Relaxed point defects in HfMo2O8 (P-31c)

Each is one defect in a periodic cell, named by the atoms that it adds and removes. Nearby atoms may have rearranged, and its site needn't be the most stable one. Unless it was free, the lattice is the bulk crystal's, which may come from another functional.

Sb in place of one Mo atom (Hf6Mo11O48Sb, atomic moments summing to 0.8 μB), loosely relaxed in r2SCAN+rVV10:
66
Lattice="-5.0343 -8.7196 0 -10.0686 0 0 0 0 -11.401" pbc="T T T"
Hf -5.082 -8.718 -11.381
Hf -5.087 -2.884 -11.095
O -10.914 -7.317 -10.608
O -8.423 -5.769 -10.617
O -10.987 -4.379 -10.562
O -5.891 -7.245 -10.2
O -0.934 -1.447 -10.24
O -8.46 -0.022 -10.166
O -5.929 -4.397 -9.988
O -3.386 -2.944 -9.958
O -5.979 -1.423 -9.978
Mo -11.785 -8.559 -9.666
Mo -6.9 -5.862 -9.687
Mo -11.689 -3.003 -9.675
O -8.461 -8.206 -9.104
O -12.946 -6.031 -9.083
O -8.757 -3.258 -9.083
O -11.668 -8.293 -7.989
O -7.164 -5.925 -8.003
O -11.455 -3.176 -8.001
Mo -8.366 -8.543 -7.435
Mo -13.215 -5.868 -7.403
Mo -8.458 -3.005 -7.425
O -4.103 -4.377 -7.18
O -6.687 -2.893 -7.239
O -4.119 -1.407 -7.194
O -1.621 -0.014 -6.959
O -9.145 -1.428 -6.944
O -4.167 -7.218 -6.822
O -9.19 -7.295 -6.457
O -11.68 -5.765 -6.509
O -9.123 -4.33 -6.421
Hf -4.992 -2.891 -6.068
Hf -10.034 -0.021 -5.727
Hf -9.995 -5.807 -5.283
O -5.897 -4.269 -4.916
O -3.325 -2.947 -4.87
O -5.814 -1.398 -4.925
O -10.838 -1.534 -4.597
O -5.908 -7.437 -4.479
O -8.364 -0.004 -4.531
O -10.93 -7.287 -4.202
O -10.948 -4.374 -4.163
O -8.379 -5.823 -4.067
Sb -6.517 -5.751 -4.004
Mo -1.792 -2.854 -3.968
Mo -6.675 -0.154 -3.982
O -3.754 -5.613 -3.472
O -8.041 -2.771 -3.425
O -3.463 -0.422 -3.411
O -2.064 -2.652 -2.297
O -6.649 -0.501 -2.311
O -6.11 -5.65 -2.059
Mo -3.576 -5.735 -1.772
Mo -8.321 -2.829 -1.749
Mo -3.404 -0.113 -1.741
O -9.272 -7.274 -1.495
O -11.89 -5.776 -1.452
O -9.282 -4.304 -1.461
O -6.745 -8.591 -1.2
O -14.256 -7.293 -1.152
O -9.295 -1.433 -1.197
O -4.244 -4.296 -0.939
O -6.774 -2.998 -0.872
O -4.242 -1.385 -0.806
Hf -10.135 -5.808 -0.352

Sb in place of one Mo atom (Hf6Mo11O48Sb, charge +2, atomic moments summing to 0.9 μB), loosely relaxed in r2SCAN+rVV10:
66
Lattice="-5.0343 -8.7196 0 -10.0686 0 0 0 0 -11.401" pbc="T T T"
Hf -15.021 -8.711 -11.319
Hf -4.875 -2.924 -10.896
O -8.207 -5.787 -10.691
O -10.881 -7.287 -10.599
O -10.823 -4.401 -10.526
O -8.279 -0.125 -10.19
O -5.762 -7.264 -10.122
O -10.738 -1.503 -10.111
O -5.802 -4.4 -9.778
O -3.147 -2.92 -9.844
O -5.754 -1.433 -9.81
Mo -11.638 -8.589 -9.626
Mo -6.788 -5.881 -9.631
Mo -11.445 -3.045 -9.57
O -8.68 -8.122 -9.132
O -13.014 -5.972 -9.134
O -8.703 -3.503 -8.958
O -11.655 -8.226 -7.965
O -7.242 -6.076 -7.986
O -11.148 -3.294 -7.891
Mo -8.472 -8.331 -7.46
Mo -13.347 -5.786 -7.483
O -4.099 -4.204 -7.33
Mo -8.496 -3.039 -7.347
O -6.784 -2.757 -7.237
O -6.749 -8.672 -7.057
O -4.201 -1.183 -7.141
O -9.242 -1.444 -6.996
O -4.338 -7.114 -6.9
O -11.848 -5.747 -6.516
O -9.317 -7.119 -6.426
Hf -4.949 -2.789 -6.148
O -8.731 -4.365 -5.978
Hf -0.076 0.001 -5.909
Hf -10.338 -5.883 -5.182
O -5.852 -4.332 -5.243
O -6.007 -1.358 -5.007
O -6.351 -7.054 -4.933
O -3.468 -2.833 -4.814
O -13.559 -8.703 -4.615
O -0.886 -1.298 -4.571
Sb -7.419 -4.851 -4.442
O -11.058 -4.132 -4.371
O -11.133 -7.325 -4.038
Mo -1.899 -2.657 -3.96
Mo -6.881 -0.221 -3.998
O -8.827 -5.878 -3.818
O -6.222 -6.496 -3.696
O -7.674 -3.209 -3.415
O -3.298 -0.519 -3.352
O -3.684 -5.536 -3.305
O -6.971 -0.857 -2.392
O -2.041 -2.675 -2.262
Mo -3.381 -5.716 -1.655
Mo -3.296 -0.217 -1.666
Mo -8.11 -2.791 -1.637
O -11.663 -5.712 -1.472
O -9.183 -7.392 -1.425
O -9.051 -4.228 -1.324
O -9.225 -1.502 -1.185
O -14.13 -7.288 -1.105
O -1.632 -0.008 -1.041
O -4.203 -4.39 -0.767
O -4.22 -1.474 -0.785
O -6.737 -2.944 -0.579
Hf -9.997 -5.868 -0.319

Mn in place of one Hf atom (Hf5MnMo12O48, charge +3, atomic moments summing to 3.7 μB), loosely relaxed in r2SCAN+rVV10:
66
Lattice="-5.0343 -8.7196 0 -10.0686 0 0 0 0 -11.401" pbc="T T T"
Hf -5.082 -2.898 -10.977
O -5.822 -7.272 -10.742
O -13.675 -8.702 -10.591
O -8.383 -5.779 -10.559
O -10.974 -4.266 -10.618
O -0.85 -1.316 -10.612
O -10.93 -7.286 -10.42
O -6.107 -1.371 -10.031
Mo -6.784 -6.075 -9.871
O -5.913 -4.53 -9.893
O -3.244 -2.777 -9.875
Mo -12.021 -8.555 -9.794
Mo -11.532 -2.777 -9.85
O -8.051 -8.164 -9.113
O -13.167 -6.175 -9.078
O -8.989 -2.871 -9.09
O -12.13 -8.471 -8.1
O -6.948 -6.502 -8.136
O -11.031 -2.815 -8.129
Mo -13.291 -5.915 -7.389
Mo -8.519 -2.902 -7.352
Mo -8.236 -8.532 -7.346
O -6.755 -2.919 -7.293
O -4.149 -1.301 -7.261
O -4.088 -4.36 -7.182
O -4.199 -7.219 -6.655
O -11.667 -5.808 -6.626
O -9.099 -4.361 -6.554
O -1.64 -0.153 -6.628
O -9.11 -7.275 -6.475
O -9.083 -1.454 -6.533
Hf -4.989 -2.869 -6.071
Hf -15.03 -8.684 -5.422
Hf -10.056 -5.78 -5.336
O -5.886 -1.396 -4.975
O -5.891 -4.315 -4.941
O -3.318 -2.805 -4.943
O -5.959 -7.185 -4.467
O -13.378 -8.63 -4.254
O -10.928 -4.293 -4.276
O -10.873 -1.415 -4.27
O -10.844 -7.274 -4.212
O -8.356 -5.696 -4.121
Mo -6.587 -5.618 -3.934
Mo -1.835 -2.831 -3.927
Mo -6.597 -0.135 -3.919
O -3.564 -5.358 -3.339
O -7.906 -2.852 -3.289
O -3.522 -0.438 -3.299
O -6.105 -5.506 -2.272
O -2.19 -2.812 -2.266
O -6.417 -0.499 -2.269
Mo -3.646 -5.737 -1.696
Mo -8.312 -2.849 -1.643
Mo -3.345 -0.177 -1.634
O -14.352 -7.489 -1.442
O -9.295 -4.327 -1.391
O -9.167 -7.328 -1.314
O -9.308 -1.374 -1.298
O -1.547 -0.045 -1.293
O -11.997 -5.963 -1.24
O -4.199 -4.367 -0.702
O -6.802 -2.993 -0.69
O -4.161 -1.442 -0.685
Mn -15.081 -8.69 -0.362
Hf -10.156 -5.841 -0.294

Mn in place of one Hf atom (Hf5MnMo12O48, charge +1, atomic moments summing to 2 μB), loosely relaxed in r2SCAN+rVV10:
66
Lattice="-5.0343 -8.7196 0 -10.0686 0 0 0 0 -11.401" pbc="T T T"
Mn -5.036 -2.904 -11.177
O -10.853 -7.361 -10.574
O -8.336 -5.744 -10.577
O -10.998 -4.378 -10.547
O -5.802 -7.193 -10.282
O -0.948 -1.451 -10.315
O -8.345 -0.119 -10.305
O -5.802 -4.258 -10.115
O -3.485 -2.915 -10.111
O -5.8 -1.579 -10.088
Mo -6.741 -5.754 -9.785
Mo -1.719 -2.974 -9.783
Mo -6.636 -0.014 -9.781
O -8.39 -8.301 -9.097
O -13.055 -6.038 -9.091
O -8.757 -3.129 -9.092
O -11.628 -8.506 -8.094
O -6.964 -5.809 -8.094
O -11.623 -3.106 -8.09
Mo -8.399 -8.581 -7.415
Mo -13.311 -5.878 -7.415
Mo -8.509 -2.965 -7.413
O -4.197 -4.388 -7.177
O -6.746 -2.875 -7.146
O -4.171 -1.43 -7.148
O -6.721 -8.706 -6.82
O -4.202 -7.26 -6.817
O -9.24 -1.438 -6.848
O -9.259 -7.272 -6.561
O -11.757 -5.783 -6.542
O -9.212 -4.347 -6.531
Hf -5.028 -2.914 -6.02
Hf -5.039 -8.718 -5.636
Hf -10.072 -5.809 -5.371
O -5.917 -4.374 -4.878
O -3.327 -2.956 -4.873
O -5.838 -1.424 -4.854
O -13.416 -8.713 -4.468
O -10.892 -1.474 -4.465
O -5.889 -7.281 -4.437
O -10.923 -7.291 -4.224
O -8.362 -5.826 -4.226
O -10.919 -4.344 -4.204
Mo -6.606 -5.723 -3.935
Mo -1.811 -2.865 -3.936
Mo -6.684 -0.143 -3.94
O -3.685 -5.476 -3.358
O -7.916 -2.805 -3.361
O -3.487 -0.46 -3.361
O -6.371 -5.493 -2.258
O -2.122 -2.756 -2.26
O -6.632 -0.451 -2.262
Mo -3.518 -5.639 -1.674
Mo -8.168 -2.854 -1.677
Mo -3.421 -0.216 -1.678
O -9.243 -7.356 -1.397
O -11.827 -5.75 -1.373
O -9.15 -4.315 -1.373
O -4.201 -7.217 -1.181
O -9.198 -1.468 -1.21
O -1.714 -0.01 -1.19
O -4.242 -4.229 -0.817
O -6.598 -2.931 -0.795
O -4.274 -1.534 -0.791
Hf -10.071 -5.817 -0.297
Hf -10.065 -0.003 -0.039

Mn in place of one Hf atom (Hf5MnMo12O48, charge -1, atomic moments summing to 3.9 μB), loosely relaxed in r2SCAN+rVV10:
66
Lattice="-5.0343 -8.7196 0 -10.0686 0 0 0 0 -11.401" pbc="T T T"
Hf -5.034 -8.718 -11.358
Mn -5.026 -2.918 -11.14
O -10.86 -7.374 -10.661
O -8.382 -5.793 -10.587
O -10.989 -4.391 -10.584
O -5.794 -7.266 -10.152
O -0.912 -1.455 -10.248
O -8.325 -0.129 -10.239
O -3.411 -2.905 -10.055
O -5.787 -1.559 -10.075
O -5.913 -4.413 -9.942
Mo -6.599 -0.003 -9.777
Mo -6.827 -5.861 -9.664
Mo -11.743 -2.999 -9.741
O -8.442 -8.317 -9.111
O -13.047 -5.981 -9.106
O -8.741 -3.161 -9.103
O -11.544 -8.447 -8.098
O -11.561 -3.189 -8.052
O -7.124 -5.934 -7.975
Mo -8.414 -8.574 -7.432
Mo -13.32 -5.861 -7.436
Mo -8.518 -2.975 -7.432
O -4.217 -4.385 -7.16
O -6.761 -2.872 -7.136
O -4.158 -1.431 -7.14
O -4.212 -7.261 -6.873
O -9.238 -1.428 -6.895
O -1.693 -0.004 -6.856
O -9.287 -7.286 -6.552
O -11.775 -5.793 -6.544
O -9.232 -4.344 -6.534
Hf -5.042 -2.897 -6.017
Hf -5.046 -8.717 -5.681
Hf -10.086 -5.809 -5.383
O -5.934 -4.342 -4.869
O -3.353 -2.977 -4.863
O -5.815 -1.404 -4.845
O -13.433 -8.697 -4.502
O -5.891 -7.28 -4.485
O -10.866 -1.478 -4.502
O -10.945 -7.293 -4.252
O -8.359 -5.815 -4.275
O -10.948 -4.328 -4.256
Mo -6.603 -5.723 -3.96
Mo -1.823 -2.842 -3.952
Mo -6.705 -0.141 -3.947
O -7.886 -2.687 -3.359
O -3.33 -0.5 -3.423
O -3.787 -5.492 -3.336
O -6.432 -5.523 -2.28
O -2.067 -2.802 -2.27
O -6.636 -0.385 -2.264
Mo -3.514 -5.652 -1.655
Mo -8.19 -2.834 -1.679
Mo -3.337 -0.121 -1.745
O -9.22 -7.26 -1.54
O -11.813 -5.743 -1.438
O -9.182 -4.309 -1.45
O -6.675 -8.656 -1.162
O -9.2 -1.45 -1.154
O -4.171 -7.217 -1.1
O -4.177 -1.367 -0.87
O -4.233 -4.286 -0.763
O -6.675 -2.944 -0.774
Hf -10.041 -5.813 -0.346

Mn in place of one Hf atom (Hf5MnMo12O48, charge -3, atomic moments summing to 3.9 μB), loosely relaxed in r2SCAN+rVV10:
66
Lattice="-5.0343 -8.7196 0 -10.0686 0 0 0 0 -11.401" pbc="T T T"
Mn -5.038 -2.899 -11.288
Hf -5.042 -8.716 -11.095
O -10.901 -7.302 -10.736
O -8.38 -5.814 -10.723
O -10.933 -4.357 -10.719
O -5.892 -4.401 -10.13
O -3.326 -2.933 -10.108
O -5.899 -1.425 -10.093
O -5.878 -7.243 -9.95
O -0.877 -1.475 -9.977
O -8.37 -0.024 -9.964
Mo -11.621 -8.598 -9.704
Mo -6.885 -5.765 -9.709
Mo -11.712 -3.086 -9.706
O -8.617 -8.336 -9.121
O -12.917 -5.852 -9.108
O -8.622 -3.343 -9.109
O -11.331 -8.329 -8.032
O -7.248 -5.65 -8.033
O -11.616 -3.467 -8.03
Mo -8.492 -8.605 -7.44
Mo -13.242 -5.78 -7.432
Mo -8.458 -3.074 -7.43
O -9.212 -1.493 -7.052
O -1.704 -0.023 -7.07
O -14.235 -7.227 -7.048
O -4.21 -4.379 -7.005
O -6.73 -2.897 -6.995
O -4.161 -1.482 -7.011
O -9.244 -4.351 -6.461
O -9.181 -7.289 -6.438
O -11.752 -5.855 -6.445
Hf -5.032 -8.706 -5.924
Hf -5.038 -2.907 -5.824
Hf -10.054 -5.843 -5.286
O -5.96 -7.324 -4.754
O -13.444 -8.627 -4.748
O -3.35 -2.984 -4.651
O -10.839 -1.491 -4.746
O -5.793 -1.419 -4.655
O -5.928 -4.302 -4.641
O -10.951 -7.335 -4.226
O -8.308 -5.807 -4.225
O -10.929 -4.308 -4.217
Mo -6.533 -5.839 -3.913
Mo -1.722 -2.767 -3.933
Mo -6.829 -0.139 -3.916
O -3.941 -5.914 -3.422
O -8.179 -2.368 -3.422
O -3.024 -0.428 -3.422
O -6.421 -5.866 -2.208
O -1.758 -2.574 -2.235
O -6.976 -0.182 -2.213
Mo -3.523 -5.839 -1.744
Mo -8.34 -2.741 -1.741
Mo -3.254 -0.109 -1.744
O -9.201 -7.282 -1.618
O -11.796 -5.816 -1.609
O -9.218 -4.304 -1.592
O -4.126 -4.351 -1.081
O -6.762 -2.928 -1.045
O -4.223 -1.37 -1.041
O -6.712 -8.654 -0.888
O -14.235 -7.261 -0.851
O -9.277 -1.464 -0.89
Hf -10.072 -5.815 -0.469

Mn in place of one Hf atom (Hf5MnMo12O48, charge -2, atomic moments summing to 4.8 μB), loosely relaxed in r2SCAN+rVV10:
66
Lattice="-5.0343 -8.7196 0 -10.0686 0 0 0 0 -11.401" pbc="T T T"
Mn -5.039 -2.908 -11.179
Hf -0.005 -0.005 -11.19
O -10.89 -7.309 -10.753
O -8.375 -5.793 -10.757
O -10.944 -4.373 -10.739
O -0.875 -1.464 -10.064
O -8.369 -0.046 -10.068
O -5.856 -7.243 -10.046
O -5.926 -4.396 -10.01
O -3.309 -2.947 -10.006
O -5.864 -1.411 -10.001
Mo -11.64 -8.586 -9.717
Mo -6.896 -5.804 -9.715
Mo -11.674 -3.077 -9.711
O -8.571 -8.27 -9.089
O -12.943 -5.882 -9.083
O -8.696 -3.294 -9.083
O -11.449 -8.248 -8.042
O -7.291 -5.794 -8.039
O -11.483 -3.407 -8.033
Mo -8.457 -8.561 -7.42
Mo -13.253 -5.824 -7.415
Mo -8.485 -3.038 -7.418
O -4.185 -4.381 -7.075
O -6.735 -2.887 -7.077
O -4.16 -1.431 -7.067
O -6.728 -8.712 -6.974
O -4.19 -7.237 -6.965
O -9.209 -1.457 -6.983
O -9.235 -7.274 -6.461
O -11.753 -5.812 -6.45
O -9.218 -4.338 -6.441
Hf -5.032 -2.904 -5.922
Hf -15.1 -8.718 -5.808
Hf -10.061 -5.81 -5.284
O -5.95 -4.303 -4.75
O -3.366 -3.012 -4.739
O -5.773 -1.412 -4.737
O -13.436 -8.626 -4.623
O -5.94 -7.343 -4.601
O -10.811 -1.494 -4.63
O -8.287 -5.812 -4.251
O -10.942 -7.341 -4.236
O -10.959 -4.293 -4.234
Mo -6.523 -5.788 -3.919
Mo -1.787 -2.772 -3.923
Mo -6.77 -0.162 -3.923
O -4.009 -5.754 -3.421
O -8.016 -2.405 -3.421
O -3.092 -0.579 -3.422
O -6.451 -5.718 -2.223
O -1.879 -2.713 -2.228
O -6.777 -0.275 -2.228
Mo -8.307 -2.775 -1.75
Mo -3.29 -0.146 -1.752
O -9.211 -7.301 -1.659
Mo -3.53 -5.796 -1.749
O -11.803 -5.82 -1.648
O -9.226 -4.32 -1.648
O -6.716 -8.658 -0.983
O -14.231 -7.286 -0.979
O -9.289 -1.469 -1.008
O -4.13 -4.383 -0.94
O -6.795 -2.946 -0.919
O -4.209 -1.373 -0.938
Hf -10.073 -5.818 -0.493

Mn in place of one Hf atom (Hf5MnMo12O48, atomic moments summing to 2.9 μB), loosely relaxed in r2SCAN+rVV10:
66
Lattice="-5.0343 -8.7196 0 -10.0686 0 0 0 0 -11.401" pbc="T T T"
Mn -5.034 -2.905 -11.173
O -10.854 -7.362 -10.569
O -8.337 -5.739 -10.568
O -11.002 -4.378 -10.541
O -5.795 -7.19 -10.268
O -0.948 -1.444 -10.297
O -8.349 -0.118 -10.288
O -5.799 -4.258 -10.115
O -3.482 -2.91 -10.112
O -5.809 -1.576 -10.09
Mo -6.736 -5.745 -9.77
Mo -1.726 -2.972 -9.769
Mo -6.635 -0.019 -9.769
O -8.393 -8.314 -9.104
O -13.064 -6.027 -9.099
O -8.746 -3.126 -9.099
O -11.62 -8.513 -8.087
O -6.96 -5.796 -8.087
O -11.637 -3.111 -8.084
Mo -8.397 -8.589 -7.427
Mo -13.316 -5.873 -7.426
Mo -8.504 -2.967 -7.425
O -4.203 -4.388 -7.173
O -6.744 -2.871 -7.152
O -4.162 -1.439 -7.15
O -9.238 -1.439 -6.858
O -6.716 -8.71 -6.832
O -4.202 -7.26 -6.828
O -9.257 -7.276 -6.571
O -11.76 -5.784 -6.551
O -9.211 -4.351 -6.541
Hf -5.034 -2.91 -6.025
Hf -0.002 -0.001 -5.651
Hf -10.071 -5.813 -5.39
O -5.921 -4.37 -4.883
O -3.332 -2.961 -4.874
O -5.837 -1.421 -4.858
O -13.418 -8.713 -4.476
O -5.888 -7.284 -4.451
O -10.892 -1.477 -4.478
O -10.924 -7.29 -4.238
O -8.366 -5.828 -4.239
O -10.919 -4.348 -4.219
Mo -6.608 -5.726 -3.949
Mo -1.811 -2.869 -3.949
Mo -6.683 -0.143 -3.949
O -3.69 -5.472 -3.348
O -7.918 -2.8 -3.346
O -3.485 -0.467 -3.346
O -6.382 -5.506 -2.274
O -2.109 -2.764 -2.273
O -6.626 -0.441 -2.27
Mo -3.512 -5.64 -1.665
Mo -8.168 -2.852 -1.664
Mo -3.425 -0.214 -1.665
O -9.243 -7.348 -1.393
O -11.818 -5.755 -1.375
O -9.153 -4.316 -1.367
O -4.198 -7.219 -1.169
O -9.199 -1.463 -1.195
O -1.714 -0.01 -1.174
O -4.232 -4.24 -0.81
O -6.607 -2.923 -0.786
O -4.274 -1.523 -0.783
Hf -10.068 -5.816 -0.281
Hf -10.068 -0.001 -0.02

Mn in place of one Hf atom (Hf5MnMo12O48, charge +2, atomic moments summing to 4.5 μB), loosely relaxed in r2SCAN+rVV10:
66
Lattice="-5.0343 -8.7196 0 -10.0686 0 0 0 0 -11.401" pbc="T T T"
Hf -5.035 -2.938 -11.028
O -5.754 -7.312 -10.617
O -8.509 -0.023 -10.562
O -8.304 -5.8 -10.546
O -0.806 -1.302 -10.498
O -10.896 -7.321 -10.407
O -10.876 -4.36 -10.392
O -3.228 -2.855 -10.005
O -5.975 -1.429 -9.956
O -5.871 -4.534 -9.865
Mo -11.93 -8.628 -9.766
Mo -6.73 -6.08 -9.816
Mo -11.527 -2.826 -9.74
O -7.966 -8.184 -9.115
O -13.268 -6.193 -9.118
O -8.822 -2.758 -9.127
O -12.108 -8.45 -8.073
O -6.936 -6.471 -8.074
O -11.359 -2.78 -8.048
Mo -8.258 -8.55 -7.368
Mo -13.37 -5.914 -7.427
Mo -8.523 -2.836 -7.437
O -4.144 -1.333 -7.308
O -4.157 -4.359 -7.23
O -6.747 -2.855 -7.236
O -11.741 -5.787 -6.707
O -9.176 -4.351 -6.749
O -9.235 -7.296 -6.617
O -4.269 -7.194 -6.646
O -9.19 -1.401 -6.615
O -1.713 -0.09 -6.521
Hf -5.021 -2.861 -6.083
Hf -10.072 -5.729 -5.497
Hf -15.047 -8.683 -5.391
O -3.306 -2.817 -4.977
O -5.811 -1.348 -4.965
O -5.857 -4.294 -4.922
O -8.36 -5.702 -4.37
O -10.938 -4.291 -4.363
O -13.346 -8.631 -4.3
O -10.845 -7.216 -4.306
O -5.912 -7.202 -4.333
O -10.851 -1.425 -4.235
Mo -6.627 -5.607 -3.966
Mo -1.836 -2.842 -3.956
Mo -6.56 -0.075 -3.955
O -3.684 -5.527 -3.315
O -7.964 -2.792 -3.296
O -3.438 -0.409 -3.316
O -6.492 -5.359 -2.288
O -2.21 -2.916 -2.299
O -6.372 -0.39 -2.295
Mo -3.533 -5.828 -1.651
Mo -8.309 -2.847 -1.635
Mo -3.324 -0.163 -1.635
O -14.331 -7.449 -1.325
O -9.138 -7.315 -1.285
O -11.849 -5.92 -1.285
O -9.303 -4.31 -1.343
O -9.303 -1.399 -1.234
O -1.564 -0.059 -1.228
O -4.263 -4.494 -0.715
O -6.785 -2.93 -0.7
O -4.163 -1.466 -0.744
Hf -10.111 -5.831 -0.225
Mn -10.052 -0.038 -0.216

Mn in place of one Hf atom (Hf5MnMo12O48, charge +4, atomic moments summing to 4.5 μB), loosely relaxed in r2SCAN+rVV10:
66
Lattice="-5.0343 -8.7196 0 -10.0686 0 0 0 0 -11.401" pbc="T T T"
Hf -5.092 -2.825 -10.949
O -13.542 -8.632 -10.74
O -5.86 -7.319 -10.742
O -0.815 -1.329 -10.684
O -10.922 -7.299 -10.578
O -8.392 -5.767 -10.603
O -11.013 -4.297 -10.623
Mo -12.016 -8.47 -9.851
Mo -6.796 -6.073 -9.894
O -5.881 -4.552 -9.928
Mo -11.517 -2.79 -9.868
O -3.221 -2.769 -9.861
O -6.12 -1.306 -9.9
O -8.1 -8.172 -9.086
O -8.982 -2.959 -9.098
O -13.057 -6.394 -9.04
O -6.967 -6.488 -8.168
O -11.009 -2.821 -8.161
O -12.194 -8.191 -8.078
Mo -8.263 -8.536 -7.325
Mo -13.264 -5.967 -7.303
O -4.06 -4.423 -7.251
O -6.776 -2.99 -7.268
Mo -8.54 -2.947 -7.349
O -4.174 -1.312 -7.229
O -9.07 -1.445 -6.587
O -1.656 -0.136 -6.609
O -9.13 -7.27 -6.453
O -4.211 -7.165 -6.515
O -11.71 -5.784 -6.476
O -9.153 -4.356 -6.487
Hf -4.989 -2.899 -6.065
Hf -10.011 -0.047 -5.397
Hf -10.016 -5.809 -5.229
O -3.287 -2.882 -4.998
O -5.883 -1.476 -4.956
O -5.829 -4.414 -4.94
O -5.951 -7.252 -4.4
O -13.365 -8.684 -4.272
O -10.869 -1.491 -4.279
O -10.842 -7.325 -4.178
O -8.293 -5.72 -4.063
O -10.907 -4.352 -4.144
Mo -6.524 -5.673 -3.886
Mo -1.849 -2.888 -3.905
Mo -6.594 -0.193 -3.905
O -3.551 -5.189 -3.359
O -7.827 -2.858 -3.292
O -3.628 -0.498 -3.326
O -2.252 -2.776 -2.261
O -5.987 -5.565 -2.205
O -6.485 -0.553 -2.249
Mo -3.649 -5.602 -1.727
Mo -8.279 -2.773 -1.664
Mo -3.377 -0.166 -1.686
O -4.38 -7.407 -1.505
O -9.167 -7.276 -1.415
O -9.286 -4.238 -1.4
O -9.323 -1.317 -1.404
O -1.592 -0.009 -1.423
O -12.023 -5.926 -1.291
O -4.155 -4.243 -0.707
O -6.809 -2.918 -0.633
O -4.202 -1.361 -0.622
Hf -10.104 -5.797 -0.387
Mn -0.074 -0.012 -0.381
